Relaxed crystal structures

ZrPoO4 (C2/c), relaxed in r2SCAN:
{"group": "I2/a", "cell": {"a": 5.397, "b": 11.01, "c": 5.246, "beta": 94.91}, "sites": [["Po", "4e", 0.25, 0.6089, 0], ["Zr", "4e", 0.25, 0.1554, 0], ["O", "8f", 0.4888, 0.2244, 0.7486], ["O", "8f", 0.4172, 0.4687, 0.7616]]}

BiPaO4 (Pmmn), relaxed in BEEF-vdW:
{"group": "Pmmn", "origin": 2, "cell": {"a": 3.97, "b": 5.561, "c": 7.724}, "sites": [["Bi", "2a", 0.25, 0.25, 0.1175], ["Pa", "2a", 0.25, 0.25, 0.6237], ["O", "4e", 0.25, 0.0121, 0.8558], ["O", "4e", 0.25, 0.9869, 0.3921]]}

GePoO4 (P2/c), relaxed in r2SCAN:
{"group": "P2/c", "cell": {"a": 4.984, "b": 5.394, "c": 5.245, "beta": 98.51}, "sites": [["Po", "2f", 0.5, 0.7106, 0.25], ["Ge", "2e", 0, 0.1571, 0.25], ["O", "4g", 0.2121, 0.0797, 0.9782], ["O", "4g", 0.2525, 0.397, 0.3827]]}

SrUO4 (R-3m), relaxed in BEEF-vdW:
{"group": "R-3m", "cell": {"a": 3.973, "c": 18.719}, "sites": [["U", "3a", 0, 0, 0], ["Sr", "3b", 0, 0, 0.5], ["O", "6c", 0, 0, 0.1062], ["O", "6c", 0, 0, 0.3594]]}

PbUO4 (R-3m), relaxed in BEEF-vdW:
{"group": "R-3m", "cell": {"a": 3.972, "c": 19.295}, "sites": [["U", "3a", 0, 0, 0], ["Pb", "3b", 0, 0, 0.5], ["O", "6c", 0, 0, 0.1039], ["O", "6c", 0, 0, 0.3586]]}
